Crystal record: BaCa2I2Br4 (C2)

BaCa2I2Br4 was modelled from BaCa2Br6 (P-31m; itself a constructed crystal) by replacing 33.3% of the Br by I in an ordered pattern.

How was it computed?
The geometry is from r2SCAN (our DFT code, 500 eV cutoff) under symmetry constraints. Single-point runs followed with the hybrid HSE06 (VASP). Values from PBEsol (our DFT code) follow a separate relaxation.

Computing times, on virtual CPUs of a shared AMD EPYC server
Method | k-points | One run
r2SCAN (our DFT code) | 4×4×4 | 2 min on 1 CPU
PBEsol (our DFT code) | 4×4×4 | 64 s on 1 CPU
r2SCAN+D4 (our DFT code) | 4×4×4 | 75 s on 1 CPU
HSE06 (VASP) | 2×2×2 | not given
One run is the wall time to compute the 9-atom cell from scratch, at fixed geometry with those k-points, plus any analysis of its bands, orbitals and charges, which differs between methods.

Spin-orbit coupling is left out of the properties listed below, though the crystal holds I. The formation energy's elemental references include the Br2 molecule and the I2 molecule.

Where are the atoms?
The crystal is monoclinic (C2). Its primitive cell in JSON:
{"lattice_angstrom": [[-0.2396, 3.8226, -6.6209], [0.1198, 3.6905, 6.5446], [7.2178, -0.1113, 0.1927]], "species": ["Ca", "Ca", "Br", "Br", "Br", "Br", "I", "I", "Ba"], "fractional": [[0.3316, 0.6631, 0.5], [0.661, 0.322, 0.5], [0.3437, 0.9923, 0.273], [0.6485, 0.9923, 0.727], [0.9821, 0.3468, 0.2895], [0.3647, 0.3468, 0.7105], [0.0134, 0.6396, 0.7691], [0.6263, 0.6396, 0.2309], [0.0287, 0.0575, 0.0]]}

What does the calculation predict?
Property | Method and value
Band gap (eV) | r2SCAN gives 4.84, HSE06 gives 5.38, PBEsol gives 4.25
Formation energy (eV/atom) | r2SCAN gives −2.349, PBEsol gives −2.111
Volume per atom (Å³) | r2SCAN gives 39.62, PBEsol gives 37.99
Mean static permittivity | r2SCAN gives 7.5

In r2SCAN the gap is indirect; the valence edge is mainly I p; the conduction edge is mainly Ca d and Ba d.

What is known of its stability?
At 0 K, r2SCAN finds no imaginary vibration at the zone centre, though PBEsol finds a vibration that is very soft or unstable.